Relaxed structures from a DFT study of Au on C's site in SiC (P63mc)

They can include metastable forms and reference structures, such as a clean host or a free molecule. Learned potentials proposed many of the starting structures, and made any amorphous part.

A periodic cell (AuC91Si92, charge +2, atomic moments summing to 0.5 μB), relaxed in r2SCAN:
184
Lattice="1.5389 7.9964 10.0772 10.7724 7.9964 0 -9.2335 10.6619 0" pbc="T T T"
Si 6.152 5.34 0.009
Si -4.617 7.996 0.003
Si -1.546 7.984 0.014
Si 1.544 7.985 0.014
Si 4.617 7.998 0.001
Si -3.082 10.657 0.01
Si -0.001 10.654 0.014
Si 3.079 10.657 0.007
Si -4.621 13.327 0.003
Si -1.542 13.325 0.011
Si 1.541 13.324 0.01
Si 4.625 13.323 0.008
Si 3.083 15.994 0
C 1.595 2.695 1.794
C 9.179 10.691 1.794
C 1.539 18.598 1.801
C 0 5.32 1.892
C 3.086 5.331 1.883
C -4.621 7.996 1.889
C -1.543 7.988 1.896
C 1.54 7.988 1.895
C 4.622 7.995 1.889
C 7.701 7.998 1.891
C -6.164 10.663 1.895
C -3.083 10.657 1.893
C -0.003 10.656 1.894
C 3.076 10.658 1.889
C 6.15 10.663 1.881
C -4.614 13.328 1.889
C -1.539 13.325 1.892
C 1.538 13.323 1.891
C 4.617 13.323 1.89
C 7.687 13.327 1.883
C -3.074 15.997 1.892
C 0.001 15.986 1.884
C 3.076 15.987 1.887
Si 10.775 9.778 2.017
Si -1.552 4.445 2.495
Si 1.551 4.446 2.494
Si -3.084 7.107 2.516
Si -0.001 7.104 2.519
Si 3.083 7.109 2.514
Si 6.158 7.108 2.52
Si -4.619 9.77 2.52
Si -1.542 9.768 2.521
Si 1.537 9.768 2.518
Si 4.612 9.771 2.511
Si 7.684 9.778 2.492
Si -6.145 12.443 2.499
Si -3.075 12.434 2.516
Si 0 12.433 2.519
Si 3.077 12.434 2.517
Si 6.151 12.438 2.513
Si -4.609 15.105 2.515
Si -1.54 15.1 2.515
Si 1.538 15.097 2.515
Si 4.617 15.1 2.514
Si 0 17.756 2.498
Si 3.076 17.756 2.501
Au 1.531 20.424 4.298
C 1.555 4.464 4.409
C -0.003 7.1 4.412
C 3.086 7.117 4.409
C -4.627 9.773 4.414
C -1.545 9.766 4.411
C 1.532 9.767 4.41
C 4.604 9.769 4.407
C 7.667 9.771 4.407
C -6.128 12.437 4.414
C -3.066 12.43 4.41
C 0.001 12.431 4.41
C 3.074 12.433 4.409
C 6.149 12.438 4.412
C 9.216 12.46 4.408
C -4.605 15.106 4.413
C -1.544 15.092 4.41
C 1.538 15.093 4.412
C 4.62 15.094 4.41
C 7.683 15.113 4.411
C -0.014 17.742 4.412
C 3.088 17.744 4.414
C -3.07 17.772 4.415
Si -0.003 5.34 5.045
Si -1.544 7.995 5.033
Si 1.537 7.995 5.028
Si 4.624 7.999 5.036
Si -3.08 10.653 5.033
Si -0.006 10.655 5.029
Si 3.065 10.659 5.029
Si 6.108 10.67 5.039
Si -4.564 13.337 5.045
Si -1.531 13.317 5.035
Si 1.536 13.312 5.035
Si 4.605 13.322 5.035
Si 7.656 13.362 5.045
Si -0.012 15.94 5.048
Si 3.087 15.941 5.048
Si -6.115 16.026 5.04
Si -3.068 15.995 5.041
Si 6.147 15.996 5.041
Si -1.548 18.651 5.054
Si 4.625 18.65 5.056
Si 8.95 10.823 5.205
Si 1.537 18.328 5.214
Si 3.353 21.48 5.198
C 1.539 7.989 6.913
C -3.085 10.656 6.915
C -0.007 10.658 6.914
C 3.077 10.658 6.914
C 6.153 10.662 6.923
C -4.607 13.328 6.931
C -1.539 13.326 6.917
C 1.536 13.321 6.919
C 4.614 13.329 6.918
C 7.685 13.329 6.932
C 10.768 13.323 6.922
C -6.143 15.99 6.924
C -3.073 15.994 6.928
C 0.001 15.981 6.935
C 3.075 15.982 6.935
C 6.151 15.993 6.927
C 9.228 15.988 6.917
C -4.612 18.657 6.919
C -1.54 18.656 6.933
C 4.616 18.655 6.934
C 1.538 18.621 7.013
C -0.029 21.336 7.006
C 3.103 21.335 7.001
Si -0.005 8.879 7.534
Si 3.08 8.88 7.536
Si 1.534 11.546 7.536
Si -1.551 11.55 7.532
Si 4.614 11.556 7.538
Si -7.69 16.873 7.54
Si 7.654 11.572 7.613
Si -3.065 14.218 7.563
Si -0.002 14.199 7.561
Si 3.074 14.2 7.562
Si 6.144 14.222 7.562
Si 9.228 14.221 7.559
Si 1.538 16.829 7.621
Si -4.607 16.887 7.561
Si -1.538 16.873 7.569
Si 4.617 16.872 7.569
Si 7.692 16.879 7.554
Si -3.085 19.547 7.563
Si -0.02 19.532 7.593
Si 3.095 19.532 7.591
Si 6.163 19.543 7.563
Si 1.538 22.23 7.586
Si 4.66 22.23 7.609
C 3.081 8.879 9.426
C 1.536 11.55 9.426
C -1.567 11.561 9.413
C 4.638 11.563 9.416
C 7.693 16.879 9.448
C 10.767 16.875 9.425
C 3.079 24.847 9.418
C -3.077 14.218 9.453
C -0.002 14.209 9.454
C 3.077 14.209 9.455
C 6.156 14.22 9.453
C 9.233 14.213 9.451
C -4.614 16.883 9.453
C -1.537 16.879 9.458
C 1.538 16.863 9.488
C 4.613 16.878 9.457
C -3.078 19.547 9.455
C -0.003 19.543 9.468
C 3.077 19.542 9.466
C 6.15 19.546 9.453
C -1.548 22.219 9.481
C 1.537 22.207 9.462
C 4.628 22.213 9.478
Si 1.538 7.962 9.994
Si -0.034 10.676 9.989
Si 3.106 10.677 9.99
Si -1.544 13.325 10.068
Si 1.537 13.32 10.069
Si 4.621 13.329 10.069
Si 9.232 15.992 10.066
Si -4.618 18.658 10.071
Si 7.688 18.656 10.066
Si 1.537 23.985 10.073

A periodic cell (AuC47Si48, charge +3), relaxed in HSE06:
96
Lattice="0 0 10.0772 9.2335 5.3309 0 0 10.6619 0" pbc="T T T"
Si 0.002 5.334 0.002
Si 3.087 5.342 0.006
Si 6.154 5.328 0.002
Si 1.547 7.984 0.005
Si 4.605 7.996 0.006
Si 3.083 10.659 0.001
Si 6.15 10.673 0.005
Si 4.632 13.327 0.006
Si 7.69 13.314 0.006
C 1.568 2.681 1.848
C 7.668 8.011 1.847
C 0.001 10.629 1.847
C 4.623 2.668 1.891
C 0.001 5.327 1.897
C 3.085 5.333 1.891
C 6.16 5.332 1.898
C 1.539 7.99 1.89
C 4.614 8 1.891
C 3.076 10.663 1.897
C 6.151 10.662 1.889
C 7.697 13.32 1.891
Si 0.001 1.776 2.092
Si 4.618 4.442 2.517
Si 1.548 4.457 2.5
Si 0 7.105 2.517
Si 3.078 7.108 2.509
Si 6.138 7.106 2.501
Si 1.548 9.757 2.499
Si 4.616 9.773 2.517
Si 7.686 9.787 2.499
Si 3.096 12.437 2.5
Si 6.157 12.436 2.509
Si 7.686 15.088 2.501
C 4.627 4.447 4.415
C 1.56 4.478 4.408
C 0 7.098 4.415
C 3.078 7.111 4.403
C 6.114 7.107 4.41
Au 9.227 7.106 4.415
C 1.564 9.738 4.407
C 4.61 9.776 4.415
C 7.677 9.811 4.407
C 3.121 12.436 4.407
C 6.159 12.434 4.403
C 7.675 15.067 4.41
Si 3.12 5.366 5.049
Si 1.55 7.941 5.05
Si 4.562 8.014 5.048
Si 6.114 10.698 5.05
Si 4.669 13.344 5.049
Si 7.684 13.27 5.048
Si 0.002 5.34 5.057
Si 6.15 5.326 5.059
Si 3.088 10.657 5.056
Si 1.884 2.862 5.186
Si 7.347 8.198 5.187
Si 0.003 10.262 5.186
C 0.002 5.334 6.929
C 3.087 5.336 6.929
C 6.154 5.328 6.93
C 1.541 7.986 6.929
C 4.609 7.999 6.929
C 3.083 10.659 6.928
C 6.149 10.667 6.929
C 4.627 13.33 6.93
C 7.694 13.316 6.929
C 1.56 2.675 6.972
C 7.678 8.007 6.972
C 0.002 10.639 6.972
Si 0.002 3.581 7.566
Si 3.131 3.583 7.597
Si 1.546 6.213 7.572
Si 4.621 6.226 7.572
Si 7.673 6.205 7.565
Si 0.002 8.826 7.596
Si 3.073 8.883 7.571
Si 6.108 8.913 7.596
Si 1.565 11.536 7.566
Si 7.691 11.544 7.571
Si 4.617 11.557 7.572
Si 6.165 14.213 7.572
C 0.003 3.556 9.446
C 7.696 6.218 9.445
C 1.543 11.549 9.446
C 3.104 3.568 9.463
C 1.544 6.213 9.459
C 4.624 6.224 9.459
C 0.002 8.856 9.461
C 3.073 8.886 9.458
C 6.134 8.898 9.461
C 7.695 11.543 9.459
C 4.615 11.555 9.458
C 6.165 14.217 9.459
Si 1.565 2.679 10.015
Si 7.671 8.01 10.014
Si 0.001 10.632 10.014

A periodic cell (AuC47Si48, charge +2, net moment 1 μB), relaxed in HSE06:
96
Lattice="0 0 10.0772 9.2335 5.3309 0 0 10.6619 0" pbc="T T T"
Si 3.087 5.338 0.001
Si 6.154 5.327 0
Si 1.541 7.979 0.003
Si 4.601 7.997 0.003
Si 6.143 10.669 0.003
Si 4.629 13.328 0
Si 7.69 13.31 0.004
C 1.598 2.697 1.795
C 7.645 8.022 1.804
C 9.232 15.934 1.805
C 3.084 5.333 1.887
C 6.16 5.331 1.895
C 1.537 7.987 1.889
C 4.61 7.998 1.889
C 3.071 10.662 1.893
C 6.148 10.662 1.889
C 9.232 10.652 1.893
C 4.624 13.328 1.887
C 7.694 13.317 1.89
Si 0.01 1.781 2.01
Si 1.548 4.444 2.494
Si 4.618 4.441 2.513
Si 3.076 7.106 2.508
Si 6.146 7.111 2.497
Si 1.535 9.761 2.497
Si 4.61 9.773 2.514
Si 7.683 9.773 2.497
Si 3.085 12.442 2.493
Si 6.155 12.434 2.508
Si 9.231 12.431 2.514
Si 7.694 15.092 2.498
Au 9.21 7.091 4.29
C 4.623 4.444 4.41
C 1.551 4.461 4.405
C 3.074 7.109 4.402
C 6.125 7.106 4.41
C 1.549 9.748 4.408
C 4.605 9.774 4.411
C 7.678 9.791 4.408
C 3.101 12.436 4.404
C 6.155 12.431 4.402
C 9.23 12.425 4.412
C 7.68 15.075 4.41
Si 6.15 5.325 5.05
Si 3.107 5.354 5.04
Si 1.542 7.95 5.043
Si 4.571 8.008 5.042
Si 3.079 10.657 5.047
Si 6.119 10.685 5.043
Si 9.232 10.661 5.048
Si 4.652 13.338 5.041
Si 7.684 13.278 5.042
Si 1.81 2.82 5.184
Si 7.402 8.159 5.206
Si 9.23 15.654 5.207
C 3.083 5.334 6.92
C 6.151 5.326 6.925
C 1.538 7.981 6.924
C 4.604 7.997 6.923
C 3.076 10.657 6.923
C 6.144 10.664 6.923
C 9.231 10.659 6.923
C 4.624 13.327 6.92
C 7.69 13.312 6.923
C 1.562 2.676 6.983
C 7.659 8.011 7.002
C 9.23 15.951 7.002
Si 3.127 3.58 7.584
Si 1.543 6.209 7.564
Si 4.617 6.224 7.565
Si 7.672 6.204 7.571
Si 3.067 8.879 7.565
Si 6.102 8.911 7.594
Si 9.231 8.904 7.567
Si 1.557 11.534 7.567
Si 7.687 11.54 7.565
Si 4.612 11.555 7.564
Si 6.162 14.209 7.565
Si 9.232 14.152 7.595
C 0 3.556 9.441
C 3.116 3.573 9.442
C 7.69 6.214 9.444
C 1.543 11.546 9.441
C 1.543 6.208 9.454
C 4.622 6.225 9.454
C 0 8.837 9.451
C 3.067 8.883 9.454
C 6.116 8.905 9.45
C 7.69 11.538 9.454
C 4.61 11.556 9.454
C 6.165 14.214 9.454
Si 1.575 2.684 10
Si 7.659 8.013 10.004
Si 9.232 15.95 10.005
Si 3.076 10.659 10.075
Si 9.232 10.659 10.075

A periodic cell (AuC47Si48, charge +1), relaxed in HSE06:
96
Lattice="0 0 10.0772 9.2335 5.3309 0 0 10.6619 0" pbc="T T T"
Si 6.153 5.329 0.007
Si 1.536 7.978 0.013
Si 4.597 8.001 0.011
Si 3.069 10.661 0.002
Si 6.138 10.668 0.013
Si 9.229 10.655 0.002
Si 7.689 13.308 0.011
C 1.639 2.723 1.744
C 7.641 8.027 1.789
C 0 10.601 1.791
C 3.087 5.339 1.886
C 6.16 5.334 1.901
C 1.537 7.989 1.899
C 4.61 8.001 1.896
C 3.066 10.665 1.897
C 6.148 10.664 1.898
C 9.23 10.65 1.897
C 4.628 13.331 1.886
C 7.694 13.319 1.897
Si 0.053 1.809 2.012
Si 3.08 1.79 2.49
Si 1.551 4.439 2.49
Si 4.618 4.443 2.515
Si 3.076 7.11 2.514
Si 6.156 7.117 2.502
Si 1.52 9.773 2.51
Si 4.606 9.776 2.519
Si 7.684 9.758 2.509
Si 6.155 12.436 2.514
Si 9.23 12.429 2.519
Si 7.702 15.101 2.503
Au 9.156 7.063 4.246
C 4.615 4.441 4.412
C 1.545 4.456 4.403
C 3.066 7.112 4.408
C 6.118 7.104 4.417
C 1.525 9.761 4.422
C 4.596 9.773 4.416
C 7.676 9.767 4.422
C 3.092 12.437 4.402
C 6.151 12.425 4.407
C 9.223 12.421 4.417
C 7.673 15.073 4.418
Si 6.146 5.325 5.048
Si 3.094 5.351 5.037
Si 1.529 7.961 5.047
Si 4.572 8.006 5.044
Si 3.064 10.66 5.046
Si 6.119 10.672 5.046
Si 9.225 10.651 5.046
Si 4.641 13.332 5.037
Si 7.68 13.283 5.045
Si 1.745 2.784 5.147
Si 7.424 8.12 5.248
Si 9.206 15.697 5.249
C 3.077 5.335 6.916
C 6.146 5.325 6.928
C 1.531 7.978 6.929
C 4.595 7.997 6.928
C 3.068 10.657 6.925
C 6.136 10.663 6.928
C 9.224 10.656 6.925
C 4.62 13.324 6.916
C 7.684 13.308 6.929
C 1.55 2.672 6.965
C 7.635 8.018 7.047
C 9.222 15.929 7.048
Si 3.117 3.576 7.564
Si 1.537 6.207 7.565
Si 4.611 6.223 7.566
Si 7.669 6.204 7.587
Si 3.059 8.878 7.568
Si 6.091 8.913 7.609
Si 9.222 8.899 7.571
Si 1.545 11.533 7.571
Si 7.679 11.537 7.568
Si 4.605 11.554 7.565
Si 9.226 14.145 7.61
Si 6.156 14.208 7.566
C 0 3.558 9.44
C 3.123 3.58 9.416
C 1.542 11.548 9.44
C 1.54 6.206 9.457
C 4.62 6.228 9.457
C 7.682 6.212 9.454
C 3.061 8.883 9.459
C 6.103 8.911 9.459
C 7.685 11.536 9.459
C 4.606 11.557 9.457
C 6.165 14.214 9.457
C 9.23 14.157 9.46
Si 1.584 2.691 9.987
Si 7.655 8.013 10.012
Si 9.228 15.95 10.013
Si 4.625 2.67 10.075
Si 3.086 5.335 10.075

A periodic cell (AuC47Si48, net moment 1 μB), relaxed in HSE06:
96
Lattice="0 0 10.0772 9.2335 5.3309 0 0 10.6619 0" pbc="T T T"
Si 4.635 2.676 0.003
Si 0.004 5.324 0.003
Si 3.097 5.34 0.003
Si 6.163 5.334 0.008
Si 1.542 7.982 0.011
Si 4.607 8.006 0.01
Si 3.074 10.667 0.002
Si 6.146 10.669 0.012
Si 7.699 13.312 0.01
C 1.633 2.719 1.75
C 7.646 8.028 1.787
C 0.004 10.598 1.784
C 0.003 5.321 1.896
C 3.094 5.344 1.888
C 6.168 5.337 1.9
C 1.542 7.992 1.898
C 4.615 8.003 1.893
C 3.071 10.668 1.896
C 6.155 10.663 1.897
C 4.637 13.333 1.888
C 7.699 13.319 1.893
Si 0.04 1.796 2.058
Si 3.084 1.796 2.499
Si 1.559 4.439 2.5
Si 4.625 4.447 2.519
Si 0.001 7.1 2.521
Si 3.081 7.116 2.519
Si 6.164 7.119 2.512
Si 1.521 9.779 2.51
Si 4.611 9.777 2.521
Si 7.693 9.753 2.511
Si 6.163 12.434 2.519
Si 7.708 15.102 2.512
Au 0.007 1.774 4.288
C 4.618 4.444 4.413
C 1.582 4.509 4.404
C 3.065 7.134 4.41
C 6.079 7.105 4.418
C 7.686 9.749 4.422
C 1.512 9.778 4.42
C 4.596 9.777 4.417
C 3.143 12.445 4.404
C 6.162 12.409 4.41
C 9.226 12.421 4.417
C 7.647 15.027 4.417
Si 0.005 5.313 5.039
Si 6.148 5.324 5.041
Si 3.104 5.372 5.037
Si 1.524 7.977 5.042
Si 4.567 8.014 5.044
Si 3.062 10.675 5.039
Si 6.13 10.659 5.043
Si 4.659 13.33 5.036
Si 7.68 13.27 5.043
Si 1.803 2.829 5.16
Si 7.44 8.065 5.214
Si 9.156 15.728 5.211
C 0 5.326 6.923
C 3.09 5.345 6.92
C 6.154 5.329 6.926
C 1.538 7.984 6.927
C 4.602 8.004 6.93
C 3.074 10.663 6.922
C 6.144 10.665 6.927
C 4.635 13.329 6.92
C 7.693 13.308 6.93
C 1.585 2.693 6.998
C 7.643 8.016 7.032
C 9.225 15.935 7.03
Si 0.004 3.563 7.562
Si 3.13 3.583 7.574
Si 1.547 6.21 7.561
Si 4.621 6.23 7.565
Si 7.68 6.209 7.58
Si 0 8.826 7.599
Si 3.065 8.885 7.565
Si 6.107 8.912 7.6
Si 1.548 11.547 7.56
Si 7.689 11.537 7.566
Si 4.613 11.559 7.561
Si 6.167 14.212 7.565
C 0.007 3.561 9.438
C 3.139 3.588 9.43
C 1.548 11.551 9.436
C 1.548 6.21 9.456
C 4.63 6.234 9.458
C 7.691 6.216 9.45
C 0.005 8.831 9.452
C 3.068 8.888 9.458
C 6.114 8.913 9.454
C 7.693 11.538 9.458
C 4.614 11.561 9.457
C 6.176 14.218 9.458
Si 1.59 2.694 9.994
Si 7.666 8.015 10.016
Si 0.003 10.624 10.014

A periodic cell (AuC47Si48, charge -1), relaxed in HSE06:
96
Lattice="0 0 10.0772 9.2335 5.3309 0 0 10.6619 0" pbc="T T T"
Si 4.637 2.677 0.009
Si 0.003 5.32 0.002
Si 3.099 5.341 0.009
Si 6.165 5.335 0.007
Si 1.539 7.982 0.009
Si 4.609 8.007 0.008
Si 3.07 10.668 0
Si 6.145 10.666 0.01
Si 7.701 13.311 0.006
C 1.611 2.705 1.762
C 7.642 8.023 1.788
C 9.231 15.921 1.779
C 0.001 5.318 1.894
C 3.091 5.344 1.89
C 6.165 5.335 1.897
C 1.539 7.99 1.895
C 4.611 8.002 1.89
C 3.067 10.667 1.893
C 6.153 10.66 1.895
C 4.636 13.329 1.892
C 7.696 13.313 1.889
Si 0.014 1.774 2.123
Si 3.077 1.795 2.509
Si 1.556 4.434 2.51
Si 4.622 4.445 2.522
Si 3.078 7.117 2.525
Si 6.161 7.117 2.516
Si 7.691 9.745 2.513
Si 1.512 9.78 2.51
Si 4.607 9.776 2.522
Si 6.161 12.43 2.525
Si 9.232 12.428 2.522
Si 7.704 15.097 2.514
Au 0.088 1.815 4.353
C 4.617 4.446 4.414
C 1.604 4.558 4.401
C 6.051 7.104 4.414
C 3.063 7.153 4.412
C 7.686 9.731 4.419
C 1.494 9.788 4.416
C 4.59 9.781 4.416
C 3.181 12.446 4.402
C 6.169 12.395 4.413
C 9.225 12.416 4.416
C 7.621 14.992 4.41
Si 0.009 5.301 5.032
Si 6.146 5.324 5.032
Si 3.108 5.386 5.038
Si 1.517 7.987 5.038
Si 4.562 8.022 5.041
Si 6.133 10.647 5.039
Si 3.05 10.687 5.032
Si 4.664 13.328 5.037
Si 7.678 13.257 5.04
Si 1.861 2.877 5.185
Si 7.456 8.013 5.182
Si 9.105 15.758 5.171
C 0.001 5.322 6.92
C 6.153 5.328 6.923
C 3.094 5.352 6.925
C 1.537 7.985 6.924
C 4.603 8.007 6.93
C 3.071 10.666 6.919
C 6.145 10.662 6.926
C 4.641 13.33 6.924
C 7.695 13.305 6.929
C 1.607 2.707 7.039
C 7.643 8.011 7.017
C 9.219 15.936 7.011
Si 1.541 0.896 7.549
Si 0.01 3.552 7.553
Si 3.134 3.586 7.583
Si 1.548 6.21 7.558
Si 4.622 6.233 7.564
Si 7.683 6.21 7.569
Si 0 8.834 7.586
Si 3.064 8.888 7.56
Si 6.115 8.908 7.591
Si 7.691 11.534 7.561
Si 4.613 11.56 7.558
Si 6.17 14.211 7.563
C 0.005 3.559 9.436
C 3.147 3.592 9.447
C 7.69 6.215 9.444
C 0.005 8.832 9.444
C 6.117 8.911 9.449
C 1.546 11.549 9.432
C 1.548 6.208 9.456
C 4.632 6.235 9.457
C 3.068 8.888 9.455
C 7.693 11.537 9.455
C 4.613 11.561 9.456
C 6.178 14.218 9.457
Si 1.586 2.691 10.003
Si 7.671 8.011 10.021
Si 0.002 10.627 10.016

A periodic cell (AuC47Si48, charge -2, net moment 1 μB), relaxed in HSE06:
96
Lattice="0 0 10.0772 9.2335 5.3309 0 0 10.6619 0" pbc="T T T"
Si 4.631 2.678 0.007
Si 0 5.317 0
Si 3.096 5.337 0.007
Si 6.168 5.338 0.003
Si 1.536 7.98 0.007
Si 4.606 8.009 0.006
Si 3.065 10.669 0
Si 6.14 10.668 0.007
Si 7.699 13.311 0.006
C 1.601 2.701 1.77
C 7.637 8.026 1.781
C 9.231 15.927 1.781
C 3.087 5.34 1.888
C 6.165 5.337 1.893
C 1.539 7.986 1.89
C 4.606 8.001 1.887
C 9.231 10.648 1.891
C 3.064 10.667 1.89
C 6.146 10.667 1.889
C 4.629 13.331 1.888
C 7.693 13.315 1.887
Si 0.003 1.778 2.167
Si 3.068 1.793 2.513
Si 1.548 4.426 2.514
Si 4.622 4.446 2.522
Si 3.077 7.11 2.527
Si 6.161 7.122 2.517
Si 1.514 9.774 2.516
Si 4.605 9.777 2.522
Si 7.683 9.751 2.517
Si 6.156 12.437 2.527
Si 9.23 12.427 2.522
Si 7.709 15.101 2.517
Au 0.051 1.804 4.379
C 1.603 4.545 4.402
C 4.629 4.45 4.412
C 3.073 7.125 4.411
C 6.043 7.118 4.408
C 1.544 9.708 4.413
C 4.591 9.784 4.412
C 7.64 9.809 4.413
C 3.195 12.444 4.401
C 6.165 12.424 4.412
C 9.229 12.412 4.413
C 7.643 14.999 4.407
Si 0 5.296 5.023
Si 6.171 5.34 5.022
Si 3.113 5.37 5.034
Si 1.535 7.955 5.034
Si 4.563 8.02 5.034
Si 3.048 10.679 5.023
Si 6.118 10.679 5.034
Si 4.666 13.34 5.034
Si 7.686 13.268 5.034
Si 1.842 2.844 5.161
Si 7.447 8.084 5.153
Si 9.183 15.73 5.151
C 3.095 5.348 6.923
C 6.157 5.332 6.916
C 1.538 7.975 6.924
C 4.599 8.007 6.926
C 3.069 10.665 6.915
C 6.137 10.671 6.925
C 9.232 10.652 6.915
C 4.639 13.333 6.923
C 7.694 13.306 6.927
C 1.602 2.702 7.027
C 7.635 8.024 7.013
C 9.228 15.927 7.012
Si 1.535 0.894 7.541
Si 0.004 3.547 7.542
Si 7.694 6.218 7.547
Si 3.126 3.582 7.575
Si 1.546 6.205 7.555
Si 4.623 6.233 7.557
Si 0.001 8.835 7.58
Si 3.061 8.886 7.556
Si 6.114 8.91 7.581
Si 7.687 11.535 7.556
Si 4.608 11.564 7.555
Si 6.17 14.214 7.557
C 0.002 3.559 9.43
C 3.139 3.589 9.445
C 7.691 6.217 9.433
C 0.003 8.829 9.445
C 6.109 8.915 9.445
C 1.544 11.549 9.429
C 1.546 6.205 9.453
C 4.63 6.235 9.454
C 3.064 8.888 9.452
C 7.69 11.537 9.452
C 4.607 11.563 9.453
C 6.175 14.22 9.454
Si 1.576 2.687 10.01
Si 7.667 8.012 10.018
Si 0 10.629 10.018

A periodic cell (AuC47Si48, charge -3), relaxed in HSE06:
96
Lattice="0 0 10.0772 9.2335 5.3309 0 0 10.6619 0" pbc="T T T"
Si 4.628 2.679 0.004
Si 3.095 5.333 0.004
Si 1.535 7.976 0.003
Si 4.604 8.01 0.003
Si 6.136 10.668 0.002
Si 7.701 13.309 0.003
C 1.588 2.693 1.782
C 7.638 8.025 1.774
C 9.231 15.93 1.778
C 4.626 2.67 1.884
C 3.087 5.335 1.884
C 6.169 5.338 1.887
C 1.541 7.981 1.883
C 4.604 8 1.882
C 9.231 10.646 1.885
C 3.063 10.667 1.885
C 6.144 10.671 1.882
C 7.693 13.314 1.883
Si 9.227 7.107 2.221
Si 3.062 1.791 2.516
Si 1.543 4.419 2.516
Si 4.626 4.447 2.52
Si 3.078 7.105 2.528
Si 6.164 7.126 2.515
Si 1.516 9.77 2.518
Si 4.604 9.779 2.519
Si 7.68 9.754 2.518
Si 6.154 12.441 2.528
Si 9.232 12.424 2.52
Si 7.716 15.103 2.516
Au 0.013 1.785 4.42
C 1.61 4.537 4.399
C 4.645 4.458 4.409
C 0.002 7.074 4.408
C 3.087 7.103 4.409
C 6.046 7.134 4.4
C 1.591 9.64 4.403
C 4.59 9.791 4.408
C 7.604 9.88 4.402
C 3.204 12.449 4.399
C 6.161 12.449 4.409
C 7.664 15 4.401
Si 3.124 5.358 5.029
Si 6.2 5.356 5.011
Si 1.551 7.925 5.029
Si 4.571 8.022 5.026
Si 9.228 10.617 5.012
Si 3.041 10.677 5.012
Si 6.102 10.706 5.028
Si 7.696 13.276 5.026
Si 4.669 13.353 5.029
Si 1.818 2.819 5.138
Si 7.45 8.155 5.126
Si 0.021 10.37 5.127
C 3.099 5.344 6.92
C 6.164 5.335 6.908
C 1.542 7.966 6.922
C 4.598 8.007 6.922
C 9.232 10.65 6.909
C 3.069 10.665 6.909
C 6.133 10.678 6.922
C 4.64 13.337 6.92
C 7.696 13.305 6.922
C 1.601 2.699 7.015
C 7.632 8.034 7.01
C 0.003 10.588 7.01
Si 1.531 0.893 7.53
Si 0.001 3.541 7.528
Si 1.548 6.199 7.549
Si 4.627 6.233 7.549
Si 7.707 6.225 7.524
Si 3.06 8.884 7.549
Si 7.686 11.534 7.549
Si 6.174 14.217 7.549
Si 3.121 3.578 7.567
Si 0.004 8.836 7.569
Si 6.116 8.911 7.569
Si 4.605 11.567 7.55
C 0.001 3.557 9.424
C 3.132 3.584 9.443
C 1.546 6.2 9.448
C 4.629 6.233 9.449
C 7.693 6.217 9.419
C 0.003 8.824 9.441
C 3.061 8.888 9.447
C 6.104 8.917 9.441
C 1.542 11.548 9.424
C 7.689 11.534 9.447
C 4.604 11.565 9.448
C 6.175 14.219 9.449
Si 1.567 2.681 10.018
Si 7.666 8.011 10.014
Si -0.001 10.629 10.017
Si 0 5.312 10.074
Si 6.173 5.34 10.074
Si 3.061 10.671 10.074

A periodic cell (AuC47Si48, charge -1, net moment 2 μB), relaxed in HSE06:
96
Lattice="0 0 10.0772 9.2335 5.3309 0 0 10.6619 0" pbc="T T T"
Si 4.63 2.676 0.009
Si 0.001 5.32 0.004
Si 3.094 5.336 0.009
Si 6.167 5.336 0.006
Si 1.538 7.979 0.009
Si 4.605 8.007 0.01
Si 3.069 10.667 0.004
Si 6.14 10.669 0.009
Si 7.699 13.311 0.01
C 1.607 2.704 1.776
C 7.63 8.033 1.775
C 0.001 10.587 1.776
C 0 5.319 1.896
C 3.087 5.336 1.892
C 6.167 5.337 1.898
C 1.541 7.985 1.892
C 4.608 8.001 1.893
C 3.068 10.667 1.896
C 6.148 10.668 1.892
C 4.627 13.331 1.892
C 7.695 13.316 1.893
Si 0.002 1.778 2.101
Si 3.07 1.791 2.513
Si 1.548 4.427 2.513
Si 4.624 4.446 2.522
Si 0 7.098 2.523
Si 3.078 7.107 2.524
Si 6.163 7.124 2.515
Si 1.521 9.77 2.515
Si 4.608 9.777 2.523
Si 7.683 9.758 2.515
Si 6.156 12.439 2.524
Si 7.712 15.102 2.515
Au 9.231 7.107 4.32
C 4.631 4.45 4.415
C 1.583 4.498 4.414
C 0 7.09 4.416
C 3.08 7.107 4.412
C 6.085 7.122 4.416
C 1.569 9.698 4.415
C 4.602 9.782 4.416
C 7.644 9.835 4.415
C 3.151 12.447 4.414
C 6.158 12.44 4.412
C 7.672 15.037 4.416
Si -0.001 5.313 5.033
Si 6.173 5.34 5.033
Si 3.112 5.358 5.038
Si 1.548 7.947 5.039
Si 4.576 8.012 5.038
Si 3.064 10.668 5.033
Si 6.119 10.693 5.039
Si 4.659 13.342 5.038
Si 7.689 13.284 5.038
Si 1.781 2.802 5.172
Si 7.455 8.139 5.177
Si 0.007 10.383 5.176
C 0 5.325 6.922
C 3.094 5.341 6.925
C 6.159 5.332 6.922
C 1.542 7.975 6.928
C 4.601 8.004 6.928
C 3.074 10.663 6.922
C 6.14 10.674 6.927
C 4.635 13.334 6.926
C 7.694 13.309 6.928
C 1.593 2.695 7.015
C 7.641 8.028 7.022
C 0.001 10.599 7.02
Si 0.002 3.558 7.558
Si 3.127 3.581 7.585
Si 1.548 6.206 7.562
Si 4.624 6.231 7.562
Si 7.692 6.217 7.558
Si 0.003 8.83 7.588
Si 3.065 8.884 7.562
Si 6.11 8.913 7.588
Si 1.545 11.548 7.558
Si 7.688 11.538 7.562
Si 4.61 11.563 7.562
Si 6.17 14.215 7.562
C 0.002 3.56 9.438
C 3.131 3.584 9.444
C 7.691 6.216 9.437
C 0.003 8.825 9.446
C 6.106 8.916 9.446
C 1.546 11.548 9.438
C 1.547 6.205 9.457
C 4.628 6.232 9.458
C 3.065 8.887 9.457
C 7.691 11.537 9.457
C 4.609 11.563 9.457
C 6.173 14.218 9.458
Si 1.575 2.685 10.014
Si 7.661 8.016 10.013
Si 0.001 10.622 10.014
